Relaxed point defects in Sr3Sc2Cu2Te2O5 (I4/mmm)

Each is one defect in a periodic cell, named by the atoms that it adds and removes. Nearby atoms may have rearranged, and its site needn't be the most stable one. Unless it was free, the lattice is the bulk crystal's, which may come from another functional.

Cu in place of one O atom (Cu19O44Sc18Sr27Te18, charge +1), loosely relaxed in r2SCAN:
126
Lattice="12.4669 0 0 0 12.4669 0 6.2334 6.2334 14.0274" pbc="T T T"
O 12.464 4.814 0.045
O 12.467 11.821 0.045
Sr 6.235 10.318 0.149
Sr 6.242 2.071 0.214
Sr 6.227 6.279 0.154
Cu 12.487 2.078 1.187
Sc 4.142 4.176 1.979
Sc 8.318 4.177 1.979
Sc 12.459 4.486 1.982
Sc 4.155 8.309 1.954
Sc 8.3 8.312 1.953
Sc 12.459 8.31 1.969
Sc 12.46 12.134 1.985
Sc 4.141 12.441 1.977
Sc 8.318 12.441 1.98
O 4.128 2.076 2.184
O 8.325 2.076 2.189
O 6.228 4.116 2.237
O 4.21 6.231 2.187
O 8.243 6.233 2.179
O 2.095 8.307 2.16
O 6.227 8.31 2.239
O 10.356 8.308 2.167
O 4.206 10.387 2.188
O 8.245 10.389 2.196
O 6.228 12.503 2.235
O 2.046 4.198 2.274
O 10.409 4.197 2.272
O 2.046 12.423 2.28
O 10.411 12.425 2.275
O 12.456 6.36 2.546
O 12.457 10.259 2.543
Sr 2.113 2.075 3.712
Sr 10.344 2.078 3.708
Sr 6.227 6.229 3.744
Sr 6.225 10.387 3.745
Sr 6.224 2.074 3.758
Sr 2.118 6.275 3.779
Sr 10.327 6.279 3.781
Sr 2.12 10.34 3.779
Sr 10.328 10.337 3.782
Te 12.45 4.117 5.376
Te 4.156 4.155 5.41
Te 8.292 4.159 5.399
Te 4.174 8.302 5.402
Te 8.277 8.306 5.412
Te 4.152 12.456 5.415
Te 8.298 12.456 5.404
Te 12.448 12.498 5.363
Te 12.459 8.303 5.502
Cu 6.236 4.182 7.034
Cu 10.373 4.165 7
Cu 14.51 4.17 6.998
Cu 4.178 6.244 7.029
Cu 8.32 6.24 7.037
Cu 12.474 6.175 7.03
Cu 14.586 8.324 7.047
Cu 4.174 10.352 7.027
Cu 8.305 10.374 7.036
Cu 12.469 10.433 7.026
Cu 6.235 12.457 7.032
Cu 10.393 12.466 6.998
Cu 14.493 12.463 6.995
Cu 4.171 14.537 7.013
Cu 8.347 14.537 7.008
Cu 12.465 14.532 7.027
Cu 6.222 8.322 7.054
Cu 10.331 8.31 7.05
Te 10.379 6.227 8.646
Te 14.573 6.233 8.643
Te 10.373 10.398 8.643
Te 14.568 10.399 8.643
Te 10.38 14.546 8.634
Te 6.247 14.552 8.623
Te 14.567 14.55 8.621
Te 6.239 6.26 8.659
Te 6.234 10.379 8.662
Sr 12.471 8.317 10.292
Sr 8.311 12.458 10.282
Sr 12.471 12.477 10.266
Sr 16.631 12.46 10.281
Sr 8.31 16.64 10.281
Sr 12.474 16.622 10.264
Sr 16.632 16.64 10.277
Sr 8.281 8.318 10.366
Sr 16.66 8.317 10.373
O 12.469 6.222 11.69
O 12.47 10.411 11.688
O 6.235 12.491 11.672
O 12.469 14.551 11.669
O 6.237 16.604 11.675
O 10.369 8.316 11.802
O 14.571 8.315 11.805
O 10.367 12.474 11.823
O 14.571 12.475 11.833
O 10.365 16.621 11.826
O 14.572 16.623 11.819
O 8.316 6.231 11.912
O 16.62 6.227 11.916
O 8.317 10.403 11.917
O 16.619 10.406 11.918
O 8.33 14.547 11.921
O 16.606 14.55 11.911
Sc 10.444 6.207 12.031
Sc 14.496 6.208 12.033
O 6.232 8.315 12.014
Sc 10.444 10.421 12.033
Sc 14.496 10.419 12.036
Sc 6.235 14.546 12.012
Sc 10.442 14.547 12.029
Sc 14.495 14.549 12.027
Sc 6.235 6.196 12.183
Sc 6.234 10.434 12.185
Sr 8.791 8.312 13.842
Sr 8.357 12.551 13.849
Sr 16.586 12.559 13.841
Sr 8.356 16.542 13.841
Sr 16.588 16.53 13.837
Sr 16.158 8.31 13.851
O 10.459 6.309 14.021
O 14.462 6.316 14.024
O 10.47 10.321 14.023
O 14.454 10.3 14.024
O 10.546 14.543 14.008
O 18.685 14.545 14.006
O 14.387 14.565 14.006

Cu in place of one O atom (Cu19O44Sc18Sr27Te18, charge -1), loosely relaxed in r2SCAN:
126
Lattice="12.4669 0 0 0 12.4669 0 6.2334 6.2334 14.0274" pbc="T T T"
O 4.384 0.056 0.008
O 8.086 0.052 0.008
O 4.366 4.124 0.012
O 8.103 4.12 0.011
O 12.458 4.914 0.062
Sr 6.231 6.269 0.116
Sr 6.223 10.341 0.111
O 12.458 11.51 0.06
Sr 6.232 2.088 0.189
Cu 12.479 2.046 0.977
Sc 12.46 12.209 1.895
Sc 4.164 4.194 1.994
Sc 8.288 4.194 1.995
Sc 12.456 4.396 1.963
Sc 4.172 8.303 1.957
Sc 8.277 8.306 1.953
Sc 12.459 8.315 1.983
Sc 4.17 12.426 1.987
Sc 8.282 12.426 1.989
O 4.147 2.076 2.148
O 8.305 2.076 2.145
O 2.099 8.309 2.141
O 10.35 8.31 2.136
O 2.079 4.22 2.217
O 10.368 4.222 2.223
O 4.219 6.239 2.237
O 8.229 6.242 2.231
O 4.222 10.376 2.205
O 8.231 10.376 2.211
O 2.082 12.4 2.188
O 10.369 12.398 2.185
O 6.226 4.129 2.339
O 6.225 8.305 2.31
O 6.226 12.483 2.35
O 12.455 6.337 2.539
O 12.457 10.281 2.564
Sr 2.052 2.066 3.641
Sr 10.398 2.068 3.64
Sr 2.103 10.354 3.747
Sr 10.342 10.353 3.748
Sr 6.22 2.07 3.772
Sr 6.225 6.233 3.789
Sr 2.103 6.264 3.755
Sr 10.339 6.266 3.755
Sr 6.226 10.371 3.777
Te 4.114 4.117 5.383
Te 8.317 4.117 5.38
Te 12.454 4.124 5.394
Te 4.145 8.302 5.41
Te 8.305 8.292 5.406
Te 4.124 12.458 5.397
Te 8.316 12.47 5.389
Te 12.451 12.478 5.402
Te 12.458 8.299 5.52
Cu 6.216 4.184 6.982
Cu 10.384 4.19 7.011
Cu 14.503 4.195 7.017
Cu 4.159 6.196 6.987
Cu 8.353 6.178 6.991
Cu 12.476 6.151 7.043
Cu 6.227 8.361 7.023
Cu 4.165 10.36 7.017
Cu 8.342 10.377 6.996
Cu 12.477 10.435 7.042
Cu 6.224 12.509 7.002
Cu 10.381 12.485 7.02
Cu 14.504 12.487 7.027
Cu 4.182 14.516 7.012
Cu 8.332 14.521 7.014
Cu 12.481 14.526 7.044
Cu 10.332 8.319 7.058
Cu 14.575 8.365 7.076
Te 6.247 6.252 8.581
Te 6.251 10.42 8.598
Te 6.245 14.571 8.628
Te 10.365 14.567 8.647
Te 14.598 14.574 8.647
Te 10.37 6.237 8.663
Te 14.584 6.25 8.652
Te 10.368 10.406 8.654
Te 14.58 10.422 8.668
Sr 12.471 12.488 10.246
Sr 12.476 16.621 10.245
Sr 8.305 8.317 10.329
Sr 12.472 8.325 10.292
Sr 16.634 8.317 10.332
Sr 8.29 12.44 10.32
Sr 16.659 12.44 10.319
Sr 8.273 16.685 10.332
Sr 16.676 16.69 10.333
O 6.236 8.333 11.503
O 12.471 6.205 11.636
O 12.472 10.433 11.649
O 12.47 14.559 11.647
O 6.239 12.466 11.686
O 6.243 16.599 11.669
O 10.42 8.32 11.836
O 14.525 8.32 11.837
O 10.38 12.476 11.8
O 14.562 12.478 11.804
O 10.368 16.625 11.83
O 14.574 16.627 11.821
O 8.335 14.541 11.926
O 16.605 14.542 11.926
O 8.324 6.281 12.03
O 16.616 6.278 12.025
O 8.329 10.375 11.989
O 16.611 10.377 11.982
Sc 10.439 14.545 12.038
Sc 14.5 14.547 12.034
Sc 6.235 14.553 12.016
Sc 10.456 6.212 12.053
Sc 14.485 6.213 12.054
Sc 10.454 10.429 12.054
Sc 14.489 10.429 12.055
Sc 6.236 10.285 12.268
Sc 6.236 6.408 12.392
Sr 8.863 8.309 13.925
Sr 16.075 8.307 13.942
Sr 8.253 12.556 13.868
Sr 16.671 12.558 13.865
Sr 8.313 16.53 13.863
Sr 16.604 16.538 13.868
O 6.234 14.471 14.014
O 10.614 14.532 14.013
O 14.314 14.542 14.009

Cu in place of one O atom (Cu19O44Sc18Sr27Te18, charge -3, atomic moments summing to 1.1 μB), relaxed in r2SCAN:
126
Lattice="12.4669 0 0 0 12.4669 0 6.2334 6.2334 14.0274" pbc="T T T"
O 4.441 0.014 0.019
O 4.436 4.147 0.021
O 8.036 4.156 0.021
O 12.462 5.208 0.042
O 12.46 11.411 0.042
O 8.035 12.473 0.021
Sr 6.223 6.242 0.129
Sr 6.224 10.382 0.122
Sr 6.23 2.085 0.214
Cu 12.476 2.082 0.717
Sc 12.454 4.339 1.794
Sc 12.455 12.29 1.79
Sc 4.164 4.211 2.004
Sc 8.275 4.212 2.006
Sc 4.19 8.316 1.964
Sc 8.249 8.314 1.961
Sc 12.453 8.318 1.979
Sc 4.166 12.42 2.001
Sc 8.271 12.419 2.005
O 4.155 2.082 2.134
O 8.276 2.082 2.133
O 2.113 8.316 2.095
O 10.326 8.317 2.08
O 2.115 4.284 2.233
O 10.325 4.272 2.227
O 4.243 6.257 2.211
O 8.194 6.257 2.226
O 4.244 10.374 2.209
O 8.192 10.373 2.218
O 2.116 12.345 2.226
O 10.323 12.356 2.222
O 6.219 4.137 2.387
O 6.219 8.315 2.374
O 6.218 12.495 2.392
O 12.446 6.358 2.559
O 12.445 10.275 2.565
Sr 2.025 2.083 3.551
Sr 10.392 2.083 3.566
Sr 2.059 6.254 3.729
Sr 10.358 6.256 3.721
Sr 2.06 10.378 3.728
Sr 10.357 10.378 3.723
Sr 6.204 2.085 3.786
Sr 6.209 6.242 3.804
Sr 6.21 10.39 3.801
Te 4.071 4.136 5.387
Te 8.3 4.145 5.388
Te 12.418 4.113 5.388
Te 4.097 8.32 5.386
Te 8.293 8.321 5.399
Te 4.07 12.495 5.384
Te 8.297 12.498 5.383
Te 12.419 12.509 5.389
Te 12.425 8.312 5.529
Cu 14.434 4.15 7.024
Cu 6.172 4.157 6.99
Cu 10.352 4.155 7.022
Cu 4.184 6.223 6.978
Cu 8.366 6.235 7.002
Cu 12.522 6.155 7.03
Cu 6.163 8.277 7.002
Cu 4.184 10.414 6.978
Cu 8.367 10.421 6.988
Cu 12.519 10.462 7.03
Cu 10.351 12.449 7.017
Cu 14.434 12.449 7.019
Cu 6.165 12.452 6.993
Cu 4.261 14.545 7.009
Cu 8.366 14.555 7.01
Cu 10.281 8.291 7.082
Cu 14.543 8.294 7.061
Cu 12.515 14.544 7.055
Te 6.26 6.224 8.583
Te 6.262 10.374 8.568
Te 6.284 14.538 8.626
Te 14.64 14.536 8.64
Te 10.394 6.216 8.663
Te 14.611 6.221 8.657
Te 10.392 10.39 8.656
Te 14.609 10.387 8.653
Te 10.383 14.536 8.654
Sr 12.494 12.474 10.241
Sr 12.496 16.609 10.242
Sr 12.491 8.311 10.296
Sr 8.314 8.306 10.367
Sr 16.656 8.306 10.377
Sr 8.277 12.392 10.366
Sr 16.704 12.391 10.359
Sr 8.283 16.688 10.366
Sr 16.699 16.69 10.366
O 6.254 8.308 11.488
O 12.484 6.193 11.616
O 12.483 10.429 11.62
O 6.253 12.524 11.623
O 12.482 14.542 11.609
O 6.257 16.572 11.622
O 10.462 8.312 11.828
O 14.509 8.311 11.835
O 10.404 12.471 11.806
O 14.572 12.472 11.801
O 10.407 16.617 11.815
O 14.565 16.617 11.81
O 8.359 6.266 12.026
O 16.603 6.263 12.019
O 8.356 10.354 12.02
O 16.606 10.357 12.016
Sc 6.246 14.548 12.024
O 8.365 14.547 11.951
Sc 10.461 14.543 12.039
Sc 14.498 14.543 12.037
O 16.598 14.549 11.955
Sc 10.469 6.202 12.065
Sc 14.494 6.201 12.07
Sc 10.467 10.423 12.066
Sc 14.497 10.423 12.07
Sc 6.245 6.433 12.454
Sc 6.245 10.179 12.459
Sr 8.905 8.312 13.934
Sr 8.285 12.614 13.922
Sr 16.639 12.611 13.911
Sr 8.297 16.492 13.915
Sr 16.625 16.492 13.918
Sr 16.034 8.311 13.972
O 6.245 14.54 14.017
O 10.656 14.545 14.017
O 14.275 14.542 14.013

Cu in place of one O atom (Cu19O44Sc18Sr27Te18, charge -2, atomic moments summing to 0.6 μB), relaxed in r2SCAN:
126
Lattice="12.4669 0 0 0 12.4669 0 6.2334 6.2334 14.0274" pbc="T T T"
O 4.42 0.03 0.017
O 8.053 0.021 0.016
O 4.417 4.131 0.018
O 8.058 4.14 0.018
O 12.462 5.223 0.043
O 12.459 11.395 0.043
Sr 6.227 6.236 0.121
Sr 6.224 10.387 0.111
Sr 6.233 2.086 0.192
Cu 12.469 2.081 0.858
Sc 12.455 4.418 1.827
Sc 12.459 12.211 1.823
Sc 4.159 4.196 1.993
Sc 8.284 4.199 1.996
Sc 4.187 8.315 1.961
Sc 8.254 8.314 1.957
Sc 12.455 8.318 1.97
Sc 4.162 12.434 1.991
Sc 8.28 12.433 1.994
O 4.136 2.082 2.144
O 8.301 2.083 2.135
O 2.11 8.316 2.097
O 10.332 8.317 2.081
O 2.083 4.249 2.194
O 10.356 4.25 2.196
O 4.224 6.248 2.209
O 8.209 6.25 2.218
O 4.228 10.382 2.205
O 8.21 10.381 2.211
O 2.087 12.376 2.191
O 10.356 12.381 2.181
O 6.22 4.13 2.361
O 6.22 8.315 2.353
O 6.22 12.503 2.366
O 12.448 6.371 2.585
O 12.448 10.261 2.592
Sr 2.03 2.084 3.602
Sr 10.395 2.085 3.604
Sr 2.078 6.264 3.739
Sr 10.345 6.268 3.733
Sr 2.079 10.37 3.739
Sr 10.343 10.369 3.733
Sr 6.207 2.086 3.783
Sr 6.211 6.237 3.79
Sr 6.212 10.397 3.788
Te 4.08 4.145 5.389
Te 8.303 4.147 5.383
Te 12.422 4.127 5.39
Te 4.108 8.321 5.386
Te 8.285 8.322 5.398
Te 4.078 12.494 5.382
Te 8.301 12.497 5.378
Te 12.42 12.493 5.391
Te 12.43 8.307 5.538
Cu 6.185 4.154 6.986
Cu 10.351 4.154 7.023
Cu 14.437 4.152 7.024
Cu 4.17 6.239 6.995
Cu 8.36 6.237 7.002
Cu 12.5 6.159 7.049
Cu 6.164 8.278 7.011
Cu 4.174 10.414 6.982
Cu 8.367 10.42 6.987
Cu 12.512 10.45 7.043
Cu 10.349 12.447 7.02
Cu 14.439 12.442 7.019
Cu 6.176 12.453 6.99
Cu 4.256 14.549 7.01
Cu 12.52 14.54 7.038
Cu 8.374 14.558 7.01
Cu 10.278 8.291 7.081
Cu 14.554 8.29 7.068
Te 6.253 6.222 8.588
Te 6.26 10.376 8.57
Te 6.285 14.539 8.619
Te 10.393 14.535 8.649
Te 14.633 14.534 8.636
Te 10.38 6.219 8.672
Te 14.602 6.22 8.666
Te 10.384 10.386 8.662
Te 14.608 10.383 8.66
Sr 12.494 12.467 10.244
Sr 12.493 16.613 10.245
Sr 12.487 8.31 10.3
Sr 8.285 12.405 10.348
Sr 16.693 12.405 10.34
Sr 8.289 16.675 10.349
Sr 16.689 16.676 10.348
Sr 8.293 8.307 10.366
Sr 16.674 8.306 10.374
O 12.481 6.201 11.632
O 6.252 8.311 11.554
O 12.482 10.42 11.638
O 6.251 12.509 11.616
O 12.481 14.541 11.615
O 6.256 16.587 11.616
O 10.429 8.312 11.84
O 14.536 8.311 11.844
O 10.399 12.468 11.812
O 14.576 12.469 11.808
O 10.402 16.62 11.823
O 14.569 16.619 11.817
O 8.361 14.546 11.938
O 16.601 14.548 11.944
O 8.343 6.261 12.042
O 16.616 6.26 12.037
O 8.341 10.361 12.035
O 16.619 10.364 12.029
Sc 6.245 14.548 12.017
Sc 10.462 14.542 12.032
Sc 14.496 14.543 12.03
Sc 10.463 6.207 12.066
Sc 14.496 6.207 12.069
Sc 10.461 10.417 12.068
Sc 14.5 10.417 12.07
Sc 6.245 6.359 12.417
Sc 6.243 10.259 12.417
Sr 8.816 8.311 13.921
Sr 8.312 12.623 13.905
Sr 16.613 12.62 13.896
Sr 8.323 16.48 13.9
Sr 16.595 16.487 13.904
Sr 16.124 8.309 13.953
O 6.248 14.539 14.007
O 10.632 14.543 14.013
O 14.298 14.542 14.008

Cu in place of one O atom (Cu19O44Sc18Sr27Te18, charge -4, atomic moments summing to 0.5 μB), loosely relaxed in r2SCAN:
126
Lattice="12.4669 0 0 0 12.4669 0 6.2334 6.2334 14.0274" pbc="T T T"
O 4.458 0.014 0.024
O 4.472 4.158 0.024
O 8.009 4.157 0.025
O 12.48 5.294 0.033
O 12.442 11.333 0.044
O 7.997 12.459 0.03
Sr 6.226 6.233 0.136
Sr 6.207 10.393 0.128
Sr 6.225 2.078 0.217
Cu 12.475 2.075 0.661
Sc 12.436 4.328 1.741
Sc 12.463 12.286 1.755
Sc 4.163 4.206 2.001
Sc 8.267 4.209 2.007
Sc 4.193 8.311 1.962
Sc 8.236 8.313 1.961
Sc 12.446 8.316 1.968
Sc 4.156 12.417 2.003
Sc 8.262 12.418 2.007
O 4.158 2.079 2.126
O 8.258 2.079 2.136
O 2.118 8.306 2.075
O 10.31 8.32 2.063
O 2.114 4.286 2.199
O 10.307 4.272 2.237
O 4.243 6.253 2.21
O 8.178 6.256 2.221
O 4.258 10.366 2.192
O 8.178 10.372 2.227
O 10.312 12.352 2.209
O 2.124 12.31 2.266
O 6.213 4.131 2.408
O 6.214 8.308 2.405
O 6.211 12.495 2.411
O 12.428 6.371 2.573
O 12.443 10.254 2.592
Sr 2.008 2.076 3.507
Sr 10.383 2.08 3.546
Sr 2.04 6.244 3.71
Sr 10.351 6.253 3.714
Sr 2.048 10.363 3.733
Sr 10.353 10.38 3.712
Sr 6.198 2.081 3.797
Sr 6.199 6.235 3.814
Sr 6.202 10.388 3.809
Te 4.047 4.125 5.371
Te 8.291 4.146 5.394
Te 12.412 4.108 5.387
Te 4.073 8.307 5.383
Te 8.283 8.314 5.396
Te 4.059 12.496 5.379
Te 8.295 12.498 5.386
Te 12.414 12.518 5.399
Te 12.405 8.306 5.528
Cu 6.125 4.169 6.982
Cu 10.354 4.159 7.02
Cu 14.433 4.153 7.028
Cu 12.546 6.15 7.022
Cu 4.246 6.205 6.957
Cu 8.382 6.23 7.009
Cu 6.136 8.273 6.983
Cu 4.208 10.412 6.962
Cu 8.382 10.412 6.973
Cu 12.531 10.458 7.023
Cu 6.146 12.456 6.991
Cu 10.35 12.451 7.021
Cu 14.433 12.458 7.024
Cu 4.262 14.541 7.01
Cu 8.399 14.56 7.014
Cu 10.271 8.295 7.08
Cu 14.507 8.297 7.064
Cu 12.567 14.555 7.077
Te 6.276 6.233 8.59
Te 14.643 6.224 8.65
Te 6.274 10.37 8.558
Te 14.627 10.39 8.648
Te 6.296 14.549 8.609
Te 10.409 6.221 8.665
Te 10.398 10.39 8.656
Te 10.4 14.541 8.659
Te 14.664 14.544 8.657
Sr 12.501 12.473 10.238
Sr 12.505 16.619 10.24
Sr 12.499 8.311 10.297
Sr 8.312 8.314 10.376
Sr 16.672 8.306 10.399
Sr 8.277 12.385 10.382
Sr 16.707 12.389 10.359
Sr 8.292 16.694 10.372
Sr 16.713 16.706 10.385
O 6.266 8.313 11.498
O 12.486 6.199 11.607
O 12.487 10.43 11.603
O 6.246 12.552 11.587
O 12.485 14.547 11.584
O 6.273 16.552 11.596
O 10.468 8.314 11.823
O 14.51 8.314 11.835
O 10.42 12.471 11.802
O 14.567 12.475 11.804
O 10.418 16.618 11.822
O 14.562 16.622 11.809
O 8.372 6.268 12.031
O 8.371 10.362 12.044
O 16.595 10.366 12.017
Sc 6.249 14.55 12.028
O 8.378 14.542 11.962
Sc 10.471 14.543 12.039
Sc 14.492 14.548 12.04
O 16.59 14.557 11.969
Sc 10.471 6.208 12.073
Sc 14.495 6.208 12.084
O 16.594 6.264 12.052
Sc 10.473 10.422 12.072
Sc 14.496 10.423 12.078
Sc 6.266 6.451 12.508
Sc 6.224 10.171 12.507
Sr 8.879 8.331 13.922
Sr 8.311 12.614 13.935
Sr 16.641 12.624 13.904
Sr 8.295 16.485 13.917
Sr 16.601 16.496 13.917
Sr 16.053 8.322 13.987
O 6.242 14.545 14.013
O 10.687 14.535 14.016
O 14.241 14.548 14.014

Cu in place of one Te atom (Cu19O45Sc18Sr27Te17, charge +1), relaxed in r2SCAN:
126
Lattice="12.4669 0 0 0 12.4669 0 6.2334 6.2334 14.0274" pbc="T T T"
O 4.017 0.002 0.002
Sr 6.233 2.087 0.048
O 0 4.019 0.002
Sr 2.088 6.233 0.043
Sr 10.38 6.233 0.045
O 12.464 8.447 0.003
Sr 6.232 10.379 0.041
O 8.443 12.464 0.003
Sr 6.233 6.234 0.057
Sc 4.146 4.147 1.967
Sc 8.321 4.148 1.968
Sc 12.466 4.121 1.969
Sc 4.146 8.322 1.967
Sc 8.322 8.324 1.97
Sc 12.467 8.347 1.97
Sc 4.12 12.466 1.969
Sc 8.346 12.466 1.97
Sc 12.467 12.467 1.955
O 12.464 6.234 2.147
O 6.232 12.465 2.148
O 4.161 2.073 2.221
O 8.305 2.074 2.219
O 2.072 4.162 2.221
O 6.233 4.152 2.166
O 10.393 4.162 2.218
O 4.152 6.235 2.164
O 8.317 6.236 2.165
O 2.073 8.306 2.22
O 6.234 8.317 2.164
O 10.394 8.306 2.223
O 4.162 10.394 2.22
O 8.305 10.395 2.224
O 12.465 2.058 2.34
O 12.465 10.41 2.341
O 2.058 12.466 2.342
O 10.409 12.465 2.338
Sr 2.079 2.082 3.736
Sr 6.231 2.063 3.701
Sr 10.384 2.082 3.732
Sr 2.062 6.233 3.701
Sr 6.233 6.237 3.685
Sr 10.4 6.234 3.704
Sr 2.081 10.385 3.734
Sr 6.233 10.402 3.705
Sr 10.383 10.386 3.736
Te 12.468 4.11 5.439
Te 4.163 4.168 5.366
Te 8.291 4.17 5.362
Te 4.168 8.296 5.365
Te 8.301 8.301 5.368
Te 12.458 8.358 5.428
Te 4.11 12.468 5.438
Te 8.359 12.465 5.429
Cu 12.464 12.47 5.547
Cu 6.229 4.087 7.009
Cu 10.324 4.235 6.999
Cu 14.582 4.236 6.998
Cu 4.096 6.234 7.014
Cu 8.364 6.236 7.012
Cu 12.455 6.246 7.006
Cu 10.339 8.252 7.016
Cu 14.586 8.252 6.99
Cu 6.237 8.359 7.01
Cu 4.246 10.331 7.003
Cu 8.256 10.345 7.015
Cu 12.477 10.53 6.952
Cu 6.247 12.453 7.005
Cu 10.525 12.474 6.956
Cu 14.397 12.461 6.958
Cu 12.466 14.4 6.959
Cu 4.239 14.588 6.995
Cu 8.257 14.597 6.991
Te 6.224 6.223 8.579
Te 10.408 10.408 8.565
Te 14.541 10.396 8.554
Te 10.401 14.536 8.557
Te 14.543 14.54 8.551
Te 10.401 6.237 8.659
Te 14.527 6.237 8.654
Te 6.242 10.397 8.66
Te 6.239 14.525 8.655
Sr 8.308 8.306 10.282
Sr 12.466 8.314 10.334
Sr 16.628 8.304 10.284
Sr 8.314 12.465 10.333
Sr 12.469 12.467 10.314
Sr 16.623 12.466 10.338
Sr 8.307 16.626 10.281
Sr 12.468 16.622 10.335
Sr 16.631 16.628 10.276
O 8.304 6.231 11.765
O 16.629 6.231 11.77
O 6.234 8.301 11.767
O 10.376 8.312 11.8
O 14.556 8.312 11.801
O 8.313 10.376 11.8
O 12.467 10.388 11.807
O 16.621 10.374 11.801
O 10.388 12.466 11.808
O 14.545 12.467 11.81
O 12.468 14.546 11.81
O 8.312 14.555 11.803
O 16.622 14.559 11.799
O 6.234 16.627 11.768
O 10.375 16.621 11.803
O 14.559 16.621 11.798
O 12.466 6.234 11.889
O 6.236 12.464 11.89
Sc 6.233 6.232 12.04
Sc 10.375 6.233 12.058
Sc 14.555 6.234 12.061
Sc 6.234 10.373 12.059
Sc 10.39 10.388 12.054
Sc 14.544 10.389 12.055
Sc 10.39 14.543 12.054
Sc 14.545 14.544 12.057
Sc 6.234 14.553 12.061
Sr 8.344 8.342 13.942
Sr 16.585 8.347 13.942
Sr 8.344 16.587 13.939
Sr 16.591 16.588 13.939
O 6.239 6.231 14.02
O 10.351 10.351 14.021
O 14.581 10.352 14.022
O 10.353 14.581 14.021
O 14.583 14.583 14.023

Cu in place of one Te atom (Cu19O45Sc18Sr27Te17, charge -1), loosely relaxed in r2SCAN:
126
Lattice="12.4669 0 0 0 12.4669 0 6.2334 6.2334 14.0274" pbc="T T T"
O 8.212 4.25 0
O 4.262 4.255 0.002
O 4.247 8.208 0
O 8.231 8.225 -0.001
Sr 1.967 1.969 0.079
Sr 10.495 1.97 0.083
Sr 1.973 10.48 0.073
Sr 10.48 10.496 0.073
Sc 12.464 4.217 1.946
Sc 12.462 8.241 1.942
O 12.465 10.349 1.941
O 2.116 12.46 1.947
Sc 4.222 12.465 1.938
Sc 8.246 12.464 1.945
O 12.467 2.115 1.979
Sc 4.165 4.162 1.971
Sc 8.3 4.161 1.97
Sc 4.163 8.296 1.969
Sc 8.304 8.299 1.969
O 10.349 12.46 1.973
Sc 12.468 12.463 2.027
O 4.149 2.072 2.201
O 8.313 2.071 2.197
O 10.39 4.148 2.202
O 2.074 4.152 2.196
O 2.071 8.311 2.195
O 10.392 8.314 2.214
O 4.153 10.389 2.195
O 8.314 10.39 2.206
O 6.233 4.141 2.28
O 4.142 6.23 2.28
O 8.324 6.231 2.271
O 6.233 8.319 2.267
O 12.467 6.229 2.43
O 6.233 12.465 2.429
Sr 2.045 2.048 3.67
Sr 10.419 2.043 3.673
Sr 6.234 6.233 3.709
Sr 2.049 10.414 3.668
Sr 6.232 10.384 3.744
Sr 10.415 10.417 3.677
Sr 6.23 2.077 3.75
Sr 2.075 6.23 3.753
Sr 10.39 6.232 3.75
Cu 12.469 12.469 5.058
Te 4.169 4.168 5.389
Te 8.311 4.165 5.388
Te 4.168 8.311 5.387
Te 8.306 8.304 5.398
Te 12.474 4.012 5.481
Te 12.473 8.458 5.487
Te 4.012 12.474 5.467
Te 8.434 12.471 5.476
Cu 6.244 4.174 7.026
Cu 10.34 4.181 7.033
Cu 14.615 4.187 7.03
Cu 4.172 6.243 7.025
Cu 8.297 6.235 7.041
Cu 12.452 6.234 6.992
Cu 6.234 8.294 7.041
Cu 10.347 8.271 7.034
Cu 14.618 8.282 7.034
Cu 4.171 10.349 7.027
Cu 8.273 10.342 7.036
Cu 12.45 10.802 6.975
Cu 6.227 12.454 6.983
Cu 10.715 12.488 6.952
Cu 14.191 12.476 6.964
Cu 12.469 14.156 6.964
Cu 4.193 14.606 7.028
Cu 8.29 14.618 7.037
Te 14.556 6.234 8.643
Te 6.225 10.373 8.642
Te 10.372 10.375 8.621
Te 14.55 10.377 8.623
Te 6.238 14.556 8.642
Te 10.379 14.562 8.635
Te 14.559 14.559 8.625
Te 6.23 6.228 8.705
Te 10.371 6.226 8.652
Sr 12.466 12.465 10.249
Sr 12.467 8.335 10.271
Sr 8.335 12.466 10.276
Sr 16.599 12.466 10.271
Sr 12.47 16.599 10.275
Sr 8.324 8.323 10.389
Sr 16.611 8.324 10.385
Sr 8.323 16.61 10.394
Sr 16.611 16.609 10.386
O 12.471 6.234 11.623
O 6.234 12.466 11.624
O 10.414 8.315 11.837
O 14.521 8.315 11.837
O 8.317 10.412 11.843
O 12.468 10.4 11.773
O 16.618 10.414 11.841
O 10.401 12.465 11.775
O 14.534 12.467 11.777
O 8.314 14.523 11.844
O 12.468 14.534 11.779
O 16.621 14.521 11.83
O 10.413 16.618 11.848
O 14.525 16.618 11.834
O 8.337 6.234 11.942
O 16.599 6.233 11.916
O 6.234 8.337 11.911
O 6.235 16.598 11.946
Sc 6.233 6.236 12.08
Sc 10.451 6.234 12.069
Sc 14.491 6.234 12.061
Sc 6.234 10.446 12.064
Sc 10.4 10.398 12.059
Sc 14.535 10.398 12.056
Sc 6.232 14.485 12.07
Sc 10.399 14.533 12.057
Sc 14.538 14.534 12.055
Sr 12.464 12.46 13.93
O 10.74 6.241 14.018
O 18.681 6.268 14.012
Sr 12.472 8.342 13.979
O 6.23 10.705 14.019
Sr 8.343 12.462 13.987
Sr 16.586 12.456 13.978
O 18.692 14.192 14.019
Sr 12.467 16.584 13.978
O 14.228 18.691 14.017
